Relaxed structures: amorphous Al38Ba24Si21La17 oxide

A learned potential made each cell by melting and quenching, and DFT then relaxed it at 0 K.

A cell of the glass, with its volume free (Al15Ba10La7O59Si8), relaxed in r2SCAN+rVV10:
99
Lattice="11.5118 0 0 0 11.5118 0 0 0 11.5118" pbc="T T T"
O 10.808 9.237 0.038
Si 10.241 3.701 0.335
O 6.995 0.526 0.527
La 0.249 6.961 0.505
O 2.228 5.44 0.604
Si 2.784 9.25 0.565
O 0.266 3.198 0.709
O 10.187 5.27 0.692
O 6.34 7.582 0.895
O 9.067 2.966 1.135
O 8.403 9.692 1.25
O 3.917 10.102 1.419
La 7.926 6.1 1.494
O 1.773 8.466 1.574
Al 7.591 11.151 1.88
O 1.289 0.497 2.131
Ba 5.66 2.155 2.216
O 5.432 4.888 2.312
O 9.785 7.555 2.426
O 0.481 6.126 2.68
Ba 10.944 10.206 2.658
O 6.129 10.754 2.849
Ba 3.128 6.518 2.9
O 8.726 0.224 3.036
Al 4.488 10.144 3.069
O 3.321 2.055 3.227
Si 2.184 0.903 3.399
Ba 11.238 3.617 3.467
Si 10.833 6.907 3.497
O 7.186 3.676 3.83
Si 6.109 4.922 3.811
O 6.963 6.29 3.885
O 4.727 8.651 3.936
O 3.077 11.044 3.977
O 0.021 8.21 4.212
Ba 7.422 8.676 4.189
O 10.11 5.872 4.499
O 1.264 1.505 4.619
Al 8.734 0.767 4.681
O 9.531 2.361 4.923
O 4.973 4.582 4.957
O 1.799 4.903 5.024
Al 7.916 3.055 5.321
La 3.157 3.041 5.407
O 7.24 1.382 5.46
O 3.088 7.181 5.456
O 9.661 11.037 5.482
Al 4.453 8.253 5.646
Al 2.807 10.717 5.793
Al 0.327 8.478 5.889
Si 2.085 6.093 6.11
O 1.292 9.91 6.186
O 4.122 9.774 6.377
O 3.229 0.739 6.545
O 5.829 7.596 6.497
O 7.897 4.259 6.567
O 0.789 6.923 6.621
O 10.305 8.513 6.727
La 9.634 5.904 6.777
Al 9.388 9.98 6.835
Ba 11.193 1.549 6.93
O 7.708 9.539 6.859
Ba 5.938 0.007 7.446
O 2.861 5.448 7.377
O 10.909 4.099 7.481
Ba 5.767 5.22 7.484
O 2.185 2.818 7.661
Al 6.808 8.341 7.795
Al 2.769 1.22 8.178
O 10.075 10.824 8.242
O 7.758 6.942 8.358
Al 2.438 4.275 8.575
O 1.388 0.444 8.88
Ba 0.879 9.466 8.911
O 8.009 0.801 9.011
O 5.936 9.155 9.048
O 4.245 1.327 9.117
Al 10.951 4.488 9.151
O 10.181 6.052 9.282
O 3.971 4.155 9.393
Si 9.199 11.348 9.533
O 1.125 4.507 9.769
Al 8.533 6.387 9.86
O 10.089 3.415 10.239
O 8.555 9.97 10.189
Al 4.189 2.627 10.283
O 10.161 0.55 10.609
O 7.557 5.179 10.677
La 7.72 2.39 10.756
O 8.831 7.583 11.138
O 1.967 10.263 11.111
La 0.916 0.793 11.234
O 2.646 2.537 11.16
O 3.669 8.23 11.172
O 5.546 2.942 11.283
Ba 4.825 5.759 11.336
La 5.869 9.446 11.259
Al 1.686 3.971 11.438
Si 9.204 9.134 11.442

A cell of the glass, with its volume free (Al15Ba9La7O60Si9), relaxed in r2SCAN+rVV10:
100
Lattice="11.3964 0 0 0 11.3964 0 0 0 11.3964" pbc="T T T"
O 4.372 8.276 0.135
O 1.212 2.043 0.232
Al 6.938 3.149 0.201
Si 9.101 7.606 0.245
O 10.058 0.965 0.578
O 1.857 7.193 0.927
O 10.564 7.354 0.869
Al 0.489 6.096 1.029
O 1.825 4.475 1.155
Si 11.379 1.576 1.251
O 5.774 11.119 1.252
Ba 4.077 5.61 1.4
O 8.001 7.639 1.498
Ba 3.166 0.823 1.7
O 6.911 2.983 1.933
O 11.019 2.935 2.137
La 5.248 9.043 2.162
Ba 0.491 9.43 2.17
Ba 8.254 0.53 2.349
O 0.642 0.578 2.367
Ba 8.888 4.818 2.523
Al 0.906 4.024 2.584
O 0.128 5.584 2.747
O 9.428 9.562 2.829
O 3.235 9.896 2.869
O 4.253 3.085 3.028
Si 8.397 8.342 3.018
Al 5.979 3.42 3.301
O 6.098 5.147 3.438
O 7.035 9.035 3.623
O 4.028 7.472 3.692
O 1.809 3.287 3.91
O 9.027 2.76 4.043
O 8.845 7.149 3.986
Al 3.067 8.853 4.287
Si 3.337 2.974 4.387
O 6.49 2.524 4.761
O 1.422 8.526 4.78
Ba 11.335 1.612 4.905
O 3.615 1.474 4.972
Si 8.069 2.226 5.201
La 5.055 6.146 5.205
Ba 10.936 6.682 5.287
O 8.351 0.656 5.435
O 3.813 4.052 5.501
O 1.559 11.16 5.527
O 3.929 9.75 5.578
Al 3.235 0.003 5.911
Al 0.89 9.664 6.042
La 8.164 9.535 6.057
O 10.738 4.332 6.287
O 10.591 9.406 6.297
O 8.211 3.239 6.561
O 6.22 7.544 6.606
O 3.621 7.436 6.887
Al 4.907 8.821 6.886
O 6.169 10.142 6.907
La 5.308 2.326 6.963
O 1.543 2.084 7.186
Si 9.675 3.663 7.257
O 3.988 0.344 7.5
Ba 1.999 4.627 7.519
O 9.017 7.342 7.458
O 10.293 2.178 7.64
O 0.807 6.916 7.722
O 1.571 9.459 7.696
Al 2.275 7.849 7.93
O 6.44 1.124 8.311
Si 0.419 1.963 8.322
O 4.976 4.188 8.274
La 7.326 6.233 8.338
Al 5.544 10.988 8.318
O 8.65 9.967 8.41
La 10.59 8.533 8.531
O 9.289 4.47 8.627
O 4.539 9.389 8.642
O 0.278 0.525 9.033
O 0.585 3.229 9.331
La 2.411 11.078 9.37
Ba 8.931 0.969 9.55
O 2.815 7.762 9.596
O 6.595 7.993 9.596
Al 7.658 9.346 9.696
Si 4.556 4.569 9.8
Al 4.762 7.935 9.796
O 4.914 6.149 9.875
O 2.975 4.248 10.122
O 6.483 10.597 10.063
Al 9.65 4.799 10.354
O 8.885 6.428 10.511
O 4.337 0.58 10.564
O 8.974 9.011 10.837
Al 1.352 3.719 10.908
O 5.48 3.918 10.988
Si 5.82 0.286 11.117
O 6.919 1.47 11.148
O 11.277 4.975 11.081
O 8.496 3.816 11.203
Al 2.59 8.319 11.246
O 1.903 9.908 11.269

A cell of the glass, with its volume free (Al15Ba10La7O59Si8), relaxed in r2SCAN+rVV10:
99
Lattice="11.4854 0 0 0 11.4854 0 0 0 11.4854" pbc="T T T"
Al 5.884 2.586 0.023
Al 2.92 5.278 0.052
O 4.575 5.924 0.182
O 8.957 10.718 0.24
O 7.358 1.696 0.336
La 3.142 8.574 0.275
La 10.634 9.227 0.431
Si 3.102 0.993 0.507
O 3.298 10.899 0.616
O 7.364 5.025 0.817
O 10.715 6.699 1.031
Al 8.517 0.621 1.194
Al 5.719 5.242 1.346
O 5.165 8.833 1.412
O 5.252 3.502 1.488
O 2.552 4.494 1.549
O 9.788 1.631 1.91
O 3.073 1.703 2.014
La 8.66 6.453 1.997
O 1.308 8.635 2.015
Al 3.633 3.361 2.271
O 7.512 0.014 2.562
O 7.608 8.317 2.644
Ba 4.829 11.086 2.685
O 5.625 6.227 2.801
Al 5.861 7.987 2.769
O 10.702 10.041 2.772
La 0.374 1.432 3.053
Ba 1.052 6.191 3.194
Si 0.776 9.599 3.229
O 1.681 10.966 3.328
Ba 7.859 2.504 3.572
O 3.989 3.794 3.925
La 8.503 9.998 3.948
O 9.999 6.513 4.076
O 5.337 8.758 4.223
O 1.316 3.074 4.396
O 7.691 5.207 4.354
O 9.889 3.861 4.501
O 0.785 8.84 4.653
Si 9.254 5.303 4.865
Al 2.872 3.15 5.116
La 5.557 5.096 5.205
O 5.166 11.253 5.172
O 11.403 0.575 5.261
O 8.747 0.702 5.291
O 5.945 2.414 5.487
O 1.87 6.281 5.63
O 3.394 1.588 5.731
Al 5.506 9.579 5.747
Si 4.978 1.186 5.962
Ba 2.17 10.677 5.985
Si 10.073 0.164 6.058
O 7.188 9.493 6.178
O 9.799 10.019 6.274
O 3.243 4.181 6.545
O 9.35 5.645 6.473
Ba 11.18 3.205 6.636
Ba 11.241 7.624 6.744
Si 2.479 5.6 6.929
O 4.278 9.178 6.875
O 6.583 5.071 7.295
Al 8.406 9.592 7.393
O 5.209 0.819 7.51
O 10.179 0.827 7.539
Ba 7.536 1.739 7.665
O 3.649 6.495 7.671
Al 8.292 5.069 7.778
O 1.218 5.298 7.94
O 9.048 3.583 8.223
O 8.765 8.115 8.222
Al 3.622 8.244 8.16
O 1.912 8.878 8.257
O 8.28 10.805 8.681
O 1.107 2.668 8.81
Ba 3.707 2.181 8.858
O 10.953 9.905 8.914
O 1.581 11.451 8.885
Al 9.931 11.348 9.033
Si 1.076 9.925 9.213
Al 1.311 4.295 9.393
La 5.448 5.676 9.405
O 8.209 5.917 9.354
Si 9.036 7.314 9.618
O 4.499 8.167 9.673
Al 0.774 1.286 9.824
O 10.659 7.121 9.785
O 5.948 3.494 10.005
O 2.973 4.476 9.98
O 10.585 1.001 10.171
O 0.09 4.595 10.584
Ba 9.206 3.47 10.793
O 1.191 9.546 10.765
Ba 6.703 9.82 10.834
O 8.506 7.996 10.987
Al 0.084 6.264 11.057
O 1.78 1.497 11.233
O 4.49 1.514 11.281
O 1.791 6.612 11.328

A cell of the glass, with its volume free (Al16Ba10La6O61Si9), relaxed in r2SCAN+rVV10:
102
Lattice="11.4918 0 0 0 11.4918 0 0 0 11.4918" pbc="T T T"
O 8.215 10.572 0.019
Al 3.445 4.722 0.131
O 2.497 6.235 0.14
Si 0.704 3.271 0.164
Al 3.915 7.243 0.241
La 9.132 4.167 0.541
O 0.001 4.63 0.65
O 5.002 5.883 0.551
Si 0.742 10.458 0.574
O 3.657 8.737 1.107
O 10.972 11.383 1.133
O 2.223 10.9 1.159
O 0.66 8.968 1.251
La 3.548 1.607 1.359
O 0.724 2.205 1.43
O 9.014 8.43 1.416
O 5.79 0.976 1.509
Ba 6.002 9.922 1.526
O 7.05 4.002 1.556
Al 6.079 5.4 1.8
O 9.522 2.049 1.868
O 3.488 4.104 1.859
Si 10.957 1.335 1.977
Al 2.259 9.162 2.15
O 7.005 6.717 2.547
Ba 1.076 5.639 2.704
O 9.582 5.766 2.654
Al 8.669 7.252 2.682
La 7.084 2.008 3.192
O 5.004 5.606 3.293
O 2.332 7.809 3.327
O 2.95 1.082 3.441
Si 4.031 4.271 3.414
La 10.11 10.016 3.446
O 11.385 0.851 3.469
O 7.331 10.572 3.549
O 5.053 3.038 3.63
O 1.498 10.143 3.662
Al 1.536 0.361 4.055
Al 6.104 6.722 4.129
O 8.355 8.27 4.147
Al 9.664 4.859 4.202
O 11.114 8.212 4.315
O 5.72 8.45 4.288
O 11.235 4.172 4.409
O 2.869 4.437 4.483
Al 1.299 8.588 4.495
Si 7.109 9.302 4.522
O 8.309 3.745 4.578
O 9.435 11.208 5.267
O 6.717 1.13 5.524
O 9.333 5.806 5.631
O 1.471 0.74 5.74
Ba 3.884 2.065 5.693
O 6.551 6.12 5.676
Ba 10.457 2.046 5.778
Al 7.8 4.856 6.037
O 1.849 8.391 6.132
O 7.186 9.75 6.09
Al 7.903 11.386 6.072
Ba 0.789 5.548 6.357
O 6.755 3.62 6.873
Ba 4.376 7.954 6.882
Al 6.82 1.911 7.149
Ba 8.923 7.821 7.164
Al 1.387 0.274 7.413
O 0.461 10.251 7.538
O 8.168 0.804 7.606
Si 1.093 8.746 7.58
O 3.744 5.53 7.676
O 11.454 7.617 7.808
O 8.2 5.391 7.871
O 2.977 0.025 8.129
O 0.326 1.497 8.094
O 3.008 2.724 8.091
O 10.136 3.63 8.091
O 5.482 1.582 8.2
O 6.473 7.603 8.53
La 5.887 5.119 8.611
Al 2.938 4.337 8.721
O 2.297 8.594 8.657
Al 3.86 1.414 8.836
O 1.169 4.506 8.784
Al 0.142 3.06 8.86
Si 9.014 4.472 8.942
Ba 10.132 11.306 9.443
O 5.747 10.042 9.725
O 7.948 3.542 9.799
Si 6.067 8.459 9.839
O 4.17 4.364 10.039
O 9.681 5.407 10.089
La 3.254 10.131 10.146
O 4.583 7.863 10.244
O 9.656 8.746 10.209
Ba 0.22 7.007 10.397
O 4.006 0.901 10.511
Ba 6.718 1.026 10.477
O 11.217 2.613 10.529
O 0.82 10.473 10.478
O 7.141 8.198 11.082
O 2.249 3.368 11.273
Si 8.6 9.002 11.382

A cell of the glass, with its volume free (Al15Ba9La7O58Si8), relaxed in r2SCAN+rVV10:
97
Lattice="11.5026 0 0 0 11.5026 0 0 0 11.5026" pbc="T T T"
Al 9.815 3.804 0.105
O 5.233 0.184 0.203
O 1.66 2.085 0.176
Al 9.277 1.262 0.333
Al 7 5.032 0.329
O 8.795 5.175 0.417
O 9.371 8.903 0.702
Si 8.632 10.306 0.93
O 0.541 6.381 1.031
O 10.162 2.587 1.314
O 0.88 11.469 1.388
Al 6.411 0.235 1.506
O 7.453 1.649 1.495
O 3.573 8.787 1.498
O 3.117 5.483 1.571
La 3.268 11.05 1.551
O 7.246 10.183 1.784
O 9.624 11.335 1.799
O 6.509 4.465 1.889
Si 1.674 5.961 2.129
Ba 0.074 9.091 2.161
La 0.709 2.245 2.64
Al 7.048 2.952 2.623
O 5.301 0.144 2.932
O 1.011 4.715 3.02
O 3.08 1.461 3.075
O 1.736 7.257 3.099
Al 3.08 8.41 3.166
La 4.881 5.355 3.422
O 5.469 2.712 3.453
Ba 9.368 5.7 3.539
O 2.36 9.959 3.558
Al 9.508 11.424 3.559
O 8.372 3.325 3.708
Si 4.569 1.383 3.791
O 6.989 6.429 3.987
O 10.557 1.275 4.075
O 4.312 7.648 4.129
O 10.027 9.86 4.072
Ba 6.436 9.177 4.248
O 8.109 0.563 4.402
Al 9.038 2.062 4.688
Si 1.247 4.581 4.736
O 1.312 2.965 4.893
O 2.682 5.225 5.111
O 11.404 5.269 5.301
O 4.475 1.124 5.373
Ba 1.679 11.483 5.578
O 5.313 5.108 5.715
Al 6.86 5.901 5.658
O 9.466 7.649 5.777
Al 9.96 9.385 5.757
O 8.319 5.045 6.109
O 8.991 2.43 6.392
La 4.015 7.061 6.505
O 4.856 9.589 6.485
O 8.332 9.805 6.471
O 6.596 7.38 6.56
O 11.408 9.714 6.64
Ba 3.572 3.221 6.74
Ba 6.839 0.406 6.87
Al 8.113 8.119 6.95
Si 8.561 3.822 7.149
La 10.755 6.298 7.305
O 1.631 6.872 7.665
O 2.926 10.748 7.902
O 1.446 1.465 8.036
Si 4.283 9.802 7.97
O 7.303 3.527 8.087
O 9.827 4.283 8.056
O 1.248 4.364 8.271
O 3.744 5.347 8.313
O 8.811 7.561 8.405
Si 2.182 5.645 8.596
O 3.761 8.395 8.586
Ba 0.881 9.132 8.842
La 11.274 2.68 8.943
Al 2.558 0.57 8.997
O 5.332 10.501 8.996
O 6.744 1.271 9.351
O 3.968 1.444 9.494
Al 7.303 2.849 9.716
O 11.032 7.018 9.901
Al 5.381 0.459 9.976
O 2.096 5.945 10.223
O 1.802 11.258 10.424
O 8.901 2.65 10.555
La 8.755 7.312 10.597
O 6.315 3.867 10.722
O 10.882 0.877 10.809
O 11.265 4.285 10.784
Al 0.437 5.893 10.849
Ba 4.32 7.494 10.942
Ba 3.686 3.617 11.001
O 8.375 11.297 11.193
Si 0.862 0.691 11.422
O 6.616 6.658 11.35

A cell of the glass, with its volume free (Al15Ba10La7O59Si8), relaxed in r2SCAN+rVV10:
99
Lattice="11.5099 0 0 0 11.5099 0 0 0 11.5099" pbc="T T T"
Al 5.459 0.096 0.175
O 9.366 5.31 0.274
O 11.15 8.043 0.385
Si 2.527 0.133 0.521
O 6.113 1.651 0.619
Si 9.421 3.671 0.6
O 6.493 10.289 0.618
O 5.673 5.477 0.811
O 3.178 3.982 0.969
Ba 0.933 5.534 1.116
O 10.869 3.346 1.237
O 4.021 11.329 1.171
La 8.792 10.138 1.361
O 8.859 0.862 1.595
Al 7.462 1.878 1.685
O 8.136 3.514 1.653
Al 4.184 5.23 1.687
O 1.637 0.391 1.892
O 3.292 6.71 1.86
La 7.744 6.184 2.055
Al 10.944 8.252 2.162
La 4.321 8.753 2.165
O 11.151 9.985 2.375
O 9.246 7.975 2.551
O 6.434 7.97 2.855
Al 1.165 10.562 3.017
Ba 3.848 1.879 3.05
O 6.608 1.57 3.222
Ba 10.775 1.61 3.178
O 4.665 4.597 3.263
O 0.216 7.173 3.291
O 2.322 9.305 3.359
O 7.541 10.567 3.59
O 8.562 5.381 3.931
Al 6.879 9.024 4.185
Si 7.325 0.517 4.267
O 2.219 4.255 4.315
O 0.848 11.43 4.5
Si 3.812 4.76 4.666
O 8.671 1.263 4.783
Ba 7.065 3.69 4.847
O 5.224 9.373 4.77
La 1.68 7.668 4.987
La 9.594 6.978 5.082
O 3.538 0.224 5.201
O 3.735 6.284 5.184
O 0.1 2.842 5.317
O 6.304 0.428 5.526
O 4.456 3.561 5.526
Si 1.095 4.135 5.515
O 7.775 8.431 5.544
Al 4.939 10.822 5.688
Al 1.955 11.222 5.824
O 0.408 5.542 5.855
O 11.14 8.096 6.52
O 1.785 9.652 6.664
O 7.749 5.937 6.762
Ba 5.572 7.501 6.766
Al 0.613 2.163 6.949
O 1.751 3.564 6.942
O 1.689 0.852 7.13
La 9.059 1.127 7.132
Ba 4.005 1.938 7.413
O 7.766 3.282 7.367
Al 0.16 9.516 7.421
O 4.789 10.578 7.403
O 10.473 10.808 7.359
Si 7.378 4.794 7.816
O 5.68 4.699 7.9
O 3.067 5.646 8.028
O 10.859 2.356 8.083
Ba 8.796 9.025 8.233
O 7.426 0.211 8.388
La 0.825 5.246 8.537
Al 5.958 10.819 8.684
Si 4.339 5.079 8.817
O 6.272 9.147 9.131
O 0.096 9.081 9.205
O 7.902 5.102 9.313
Ba 3.159 8.945 9.533
O 4.849 6.354 9.647
O 4.077 3.692 9.679
O 10.134 6.954 9.652
Ba 6.812 2.523 9.872
O 5.125 0.167 9.969
O 1.318 3.839 10.243
O 1.223 6.93 10.151
Si 11.397 7.864 10.287
Al 8.741 6.176 10.389
Ba 11.361 1.52 10.46
O 8.526 9.505 10.722
O 9.146 2.792 10.79
Al 6.793 9.024 10.849
Al 2.835 3.269 10.924
O 7.385 7.173 10.997
Al 5.659 6.691 11.104
O 2.013 10.45 11.128
O 2.585 1.553 11.214
O 5.103 8.304 11.424
